Relaxed surfaces of ZnZr8N4 (I4/m)

Miller indices refer to the conventional cell with roughly a = 11.4 Å, c = 3.3 Å. A slab's termination, or an adsorbate's site, needn't be the most stable one. Unless it was free, the lattice is the bulk crystal's, which may come from another functional.

A (310) slab with N added as an adsorbate (25 N, 6 Zn and 48 Zr atoms), relaxed in RPBE with the first 42 atoms held:
79
Lattice="6.6313 0 0 1.6578 18.055 0 0 0 26.1045" pbc="T T F"
Zr 1.658 14.144 6.402
Zr 4.973 14.144 6.402
Zr 3.316 11.68 7.24
Zr 6.631 11.68 7.24
Zr 1.658 5.842 7.629
Zr 4.973 5.842 7.629
N 3.316 7.256 7.554
N 6.631 7.256 7.554
Zr 1.658 8.914 7.9
Zr 4.973 8.914 7.9
N 3.316 13.81 7.884
N 6.631 13.81 7.884
Zr 3.316 16.032 8.272
Zr 6.631 16.032 8.272
Zn 3.316 3.416 8.592
Zn 6.631 3.416 8.592
N 1.658 11.138 8.645
N 4.973 11.138 8.645
N 1.658 17.571 8.582
N 4.973 17.571 8.582
Zr 1.658 0.939 9.035
Zr 4.973 0.939 9.035
Zr 1.658 13.403 9.374
Zr 4.973 13.403 9.374
Zr 3.316 7.243 9.915
Zr 6.631 7.243 9.915
Zr 3.316 10.673 10.16
Zr 6.631 10.673 10.16
Zr 1.658 4.624 10.706
Zr 4.973 4.624 10.706
Zr 1.658 16.901 10.89
Zr 4.973 16.901 10.89
N 1.658 0.391 11.169
N 4.973 0.391 11.169
Zr 3.316 1.966 11.497
Zr 6.631 1.966 11.497
N 1.658 6.748 11.452
N 4.973 6.748 11.452
Zn 3.316 14.444 11.802
Zn 6.631 14.444 11.802
Zr 1.658 8.867 12.108
Zr 4.973 8.867 12.108
N 3.316 4.082 12.145
N 6.631 4.086 12.148
N 3.317 10.444 12.43
N 6.63 10.444 12.43
Zr 1.658 11.989 12.707
Zr 4.973 11.989 12.7
Zr 3.316 6.208 12.895
Zr 6.631 6.21 12.897
Zr 1.657 0.164 13.452
Zr 4.974 0.164 13.452
Zr 1.656 3.591 13.686
Zr 4.976 3.591 13.686
Zr 1.658 15.474 14.236
Zr 4.973 15.533 14.25
Zr 3.312 9.9 14.562
Zr 6.635 9.9 14.562
N 4.974 17.767 14.938
Zn 1.658 7.419 15.007
Zn 4.973 7.424 15.008
N 1.658 11.329 15.028
N 4.974 11.336 14.995
N 1.658 17.726 14.955
Zr 3.329 12.86 15.317
Zr 6.618 12.86 15.317
Zr 3.316 1.905 15.701
Zr 6.632 1.94 15.667
N 3.281 15.118 15.76
N 6.666 15.118 15.759
N 1.662 3.581 16.046
N 4.97 3.581 16.046
Zr 3.316 4.992 15.969
Zr 6.631 4.994 15.969
Zr 3.25 17.249 16.474
Zr 6.697 17.249 16.475
Zr 4.974 14.672 17.158
Zr 1.658 14.77 17.315
N 1.658 16.71 17.8

A (211) slab (16 N, 4 Zn and 32 Zr atoms), relaxed in r2SCAN+rVV10:
52
Lattice="8.1434 0 0 -0.9938 9.3225 0 0 0 25.5854" pbc="T T F"
Zr 2.174 2.837 7.659
Zr 2.508 5.949 7.835
Zr 1.679 8.991 7.865
N 0.827 4.495 8.075
N 3.596 1.521 8.578
N 3.355 7.839 8.612
Zr -0.377 6.147 8.771
Zr 7.541 3.018 8.861
Zn 7.114 9.244 8.979
N 6.166 4.736 9.22
Zr 4.439 3.456 9.547
Zr 5.158 0.328 9.608
Zr 4.81 6.568 9.781
Zr 1.638 4.487 10.322
Zr 2.169 1.353 10.389
Zr 1.924 7.611 10.449
N 0.236 6.19 10.89
N 3.795 0.187 11.423
N 3.015 3.165 11.401
Zr 6.824 4.639 11.424
Zn 7.441 1.571 11.452
Zr 7.113 7.93 11.485
N 5.522 6.424 11.944
Zr 4.608 1.993 12.445
Zr 3.827 5.062 12.39
Zr 4.169 8.173 12.534
Zr 1.548 3.004 13.14
Zr 0.993 6.146 13.052
Zr 1.335 9.257 13.195
N -0.36 7.895 13.641
Zn 6.859 3.426 14.134
Zr 6.192 6.389 14.101
Zr 7.476 0.357 14.161
N 3.14 1.832 14.184
N 2.361 4.81 14.162
N 4.926 8.13 14.696
Zr 3.238 6.708 15.137
Zr 3.986 3.644 15.196
Zr 4.517 0.51 15.263
Zr 0.352 7.752 15.805
Zr 1.717 1.54 16.038
Zr 0.998 4.669 15.977
N -0.01 0.26 16.366
Zn 6.191 5.075 16.607
Zr 6.758 1.979 16.725
Zr 5.539 8.172 16.814
N 2.559 3.476 17.008
N 1.807 6.48 16.973
N 5.328 0.502 17.51
Zr 3.483 5.328 17.721
Zr 2.654 8.37 17.751
Zr 3.982 2.159 17.927

A (301) slab (20 N, 5 Zn and 40 Zr atoms), relaxed in r2SCAN+rVV10:
65
Lattice="9.3753 0 0 2.5897 9.0105 0 0 0 27.1905" pbc="T T F"
N 3.567 5.328 7.895
Zr 6.753 2.749 8.442
N 4.969 1.484 8.472
Zr 9.911 3.04 8.595
Zr 8.128 5.587 8.561
Zr 3.672 3.395 8.661
N 7.078 7.484 8.671
Zr 3.237 0.245 8.812
Zr 8.906 8.735 8.787
Zn 0.061 0.139 8.949
Zr 1.943 6.059 8.86
Zr 5.154 6.173 8.903
N 8.229 3.66 9.795
N 1.96 4.091 9.955
Zr 5.075 1.554 10.849
N 3.211 0.223 11
Zr 8.242 1.733 10.988
Zr 6.463 4.297 11.03
Zr 7.212 7.407 11.02
Zr 1.984 2.1 11.121
N 5.281 6.165 11.175
Zr 3.954 7.958 11.221
Zr 9.609 4.725 11.267
Zn 10.33 7.744 11.275
Zr 3.415 4.843 11.464
N 6.537 2.353 12.295
N 9.611 2.782 12.45
Zr 3.339 0.252 13.283
Zr 6.526 0.413 13.441
Zr 5.437 6.146 13.442
N 4.075 7.927 13.484
Zr 0.29 0.792 13.615
Zr 4.77 3.018 13.576
Zn 8.512 6.41 13.595
Zr 7.908 3.397 13.749
N 3.574 4.893 13.707
Zr 2.212 6.675 13.749
Zr 1.72 3.558 13.907
N 4.823 1.028 14.741
N 7.898 1.457 14.895
Zr 4.234 7.977 15.727
Zn 6.694 5.076 15.915
Zr 7.415 8.095 15.923
Zr 3.695 4.863 15.97
N 2.368 6.656 16.016
Zr 3.075 1.71 16.069
Zr 6.192 2.077 16.202
N 1.848 3.587 16.19
Zr 9.812 5.414 16.17
Zr 10.561 8.523 16.161
Zr 9.36 2.256 16.342
N 5.689 8.729 17.236
N 6.205 0.15 17.396
Zn 4.998 3.671 18.241
Zr 2.495 6.648 18.288
Zr 5.705 6.761 18.33
Zr 1.822 3.565 18.379
Zr 8.119 4.086 18.403
Zr 1.388 0.415 18.53
N 9.946 5.336 18.519
Zr 4.524 0.77 18.595
Zr 8.896 7.234 18.629
Zr 7.681 1.061 18.749
N 9.466 2.326 18.719
N 4.082 7.493 19.296

A (321) slab (20 N, 5 Zn and 40 Zr atoms), relaxed in r2SCAN+rVV10 with the first 26 atoms held:
65
Lattice="8.1434 0 0 -1.6563 11.3276 0 0 0 26.6158" pbc="T T F"
Zr 1.223 10.767 11.201
Zr 7.521 2.931 11.419
N 6.216 4.746 11.588
Zr 4.819 6.561 11.731
N 3.681 1.448 11.792
Zr 1.984 7.803 12.031
Zn 0 0 12.175
Zr 4.503 3.524 12.319
Zr 1.668 4.766 12.619
N 2.806 9.88 12.559
N 0.271 6.582 12.762
Zr -1.034 8.396 12.932
Zr 5.264 0.561 13.149
Zr 2.217 1.724 13.466
Zr 6.859 5.216 13.684
N 5.553 7.031 13.854
Zr 4.157 8.846 13.996
N 3.019 3.732 14.057
Zr 1.322 10.088 14.296
Zn 7.481 2.285 14.441
Zr 3.84 5.809 14.585
N 3.8 0.837 14.824
Zr 1.005 7.051 14.885
N -0.391 8.866 15.027
Zr 6.447 10.681 15.197
Zr 4.602 2.845 15.415
Zr 3.184 3.431 7.602
N 4.148 5.259 8.137
Zn -0.045 6.509 8.072
Zr 2.945 0.304 8.194
N 1.551 1.961 8.194
Zr 0.283 3.659 8.539
Zr 5.103 7.074 8.637
Zr 1.726 8.594 9.14
Zr 0.143 0.651 9.316
N 6.881 2.397 9.301
Zr 5.489 4.249 9.499
N 2.647 10.552 9.473
Zr 2.578 5.582 9.659
Zr 5.159 1.282 9.976
Zn -1.062 9.015 10.004
N 3.517 7.657 10.071
Zr 2.358 2.509 10.386
N 0.934 4.285 10.547
Zr -0.393 6.115 10.69
Zr 4.224 9.616 10.774
Zr 1.612 3.992 15.843
Zr 6.219 7.521 15.955
N 4.881 9.316 16.082
Zr 3.467 11.113 16.231
Zr 2.323 1.021 16.631
Zn 6.901 4.544 16.561
N 2.301 5.955 16.551
Zr 3.184 8.048 16.884
Zr 0.332 9.389 17.103
N 3.188 3.085 17.152
Zr 7.347 1.623 17.316
N -1.061 11.227 17.313
Zr 4.121 5.022 17.482
Zr 0.699 6.539 17.939
Zr 5.534 9.914 18.072
N 5.941 0.307 18.395
Zr 4.533 1.962 18.418
N 1.647 8.338 18.469
Zr 2.653 10.139 19.024

A (510) slab (20 N, 5 Zn and 40 Zr atoms), relaxed in r2SCAN+rVV10 with the first 23 atoms held:
65
Lattice="3.2849 0 0 1.6425 28.758 0 0 0 25.9436" pbc="T T F"
Zr 1.642 8.731 10.908
Zr 3.285 14.727 10.923
N 3.285 25.965 10.914
Zr 1.642 27.548 11.166
N 3.285 1.01 11.344
Zr 3.285 3.229 11.807
Zn 3.285 22.122 11.924
Zr 1.642 12.257 12.041
N 1.642 14.475 12.505
Zr 1.642 16.695 12.682
Zr 1.642 0.758 12.926
Zr 3.285 6.754 12.941
N 3.285 18.278 12.934
N 1.642 8.268 13.126
Zr 1.642 19.792 13.12
Zr 3.285 25.788 13.135
Zr 3.285 9.85 13.378
N 3.285 12.071 13.556
Zr 3.285 14.289 14.019
Zn 1.642 4.424 14.136
Zr 1.642 23.317 14.254
N 1.642 25.536 14.717
Zr 1.642 27.756 14.895
Zr 3.285 19.096 7.787
Zn 1.642 28.537 8.096
N 3.285 21.111 8.341
Zr 3.285 23.208 8.252
N 1.642 24.751 8.391
Zr 3.285 7.167 8.603
N 3.285 14.611 8.594
Zr 3.285 3.711 8.705
Zr 1.642 16.302 8.719
Zr 3.285 26.21 8.734
Zr 1.642 13.193 8.795
N 1.642 18.646 9.152
Zr 1.642 20.905 9.765
Zr 1.642 1.255 9.89
Zn 3.285 10.969 10.042
N 1.642 3.446 10.174
Zr 1.642 5.624 10.516
N 3.285 7.206 10.747
Zr 3.285 18.275 10.67
Zr 1.642 24.372 10.748
N 1.642 0.649 15.121
Zr 1.642 11.754 15.161
Zr 3.285 17.847 15.158
Zr 3.285 2.216 15.314
N 1.642 19.353 15.315
Zr 1.642 8.24 15.394
Zr 3.285 20.928 15.514
N 3.285 23.113 15.883
Zn 1.642 15.573 16.024
Zr 3.285 25.339 16.199
Zr 3.285 5.599 16.314
N 3.285 7.858 16.914
Zr 1.642 0.299 17.214
Zr 3.285 13.311 17.265
Zr 1.642 22.806 17.338
Zr 3.285 10.202 17.36
N 1.642 11.897 17.483
Zr 1.642 19.467 17.472
N 3.285 1.732 17.675
N 1.642 5.392 17.729
Zr 1.642 3.278 17.831
Zr 1.642 7.406 18.283

A (110) slab (8 N, 2 Zn and 16 Zr atoms), relaxed in r2SCAN+rVV10 with the first 12 atoms held:
26
Lattice="3.2849 0 0 1.6425 7.976 0 0 0 30.6549" pbc="T T F"
N 1.642 1.292 11.718
Zr 3.285 5.597 12.435
Zr 3.285 0.297 12.875
Zr 1.642 3.041 13.097
N 3.285 4.218 14.185
Zr 1.642 5.375 15.179
Zn 1.642 0 15.476
Zr 3.285 2.601 15.773
N 1.642 3.758 16.768
Zr 3.285 4.935 17.855
Zr 1.642 7.679 18.077
Zr 1.642 2.379 18.517
Zn 3.285 0.015 7.899
Zr 1.642 2.448 7.945
N 3.285 3.708 8.591
Zr 1.642 5 9.629
Zr 3.285 7.718 10.186
Zr 3.285 2.474 10.566
N 1.642 6.645 11.26
N 3.285 6.628 19.215
N 3.285 1.318 19.759
Zr 1.642 5.472 20.379
Zr 1.642 0.197 20.742
Zr 3.285 2.994 21.301
N 1.642 4.282 22.389
Zr 3.285 5.54 22.919
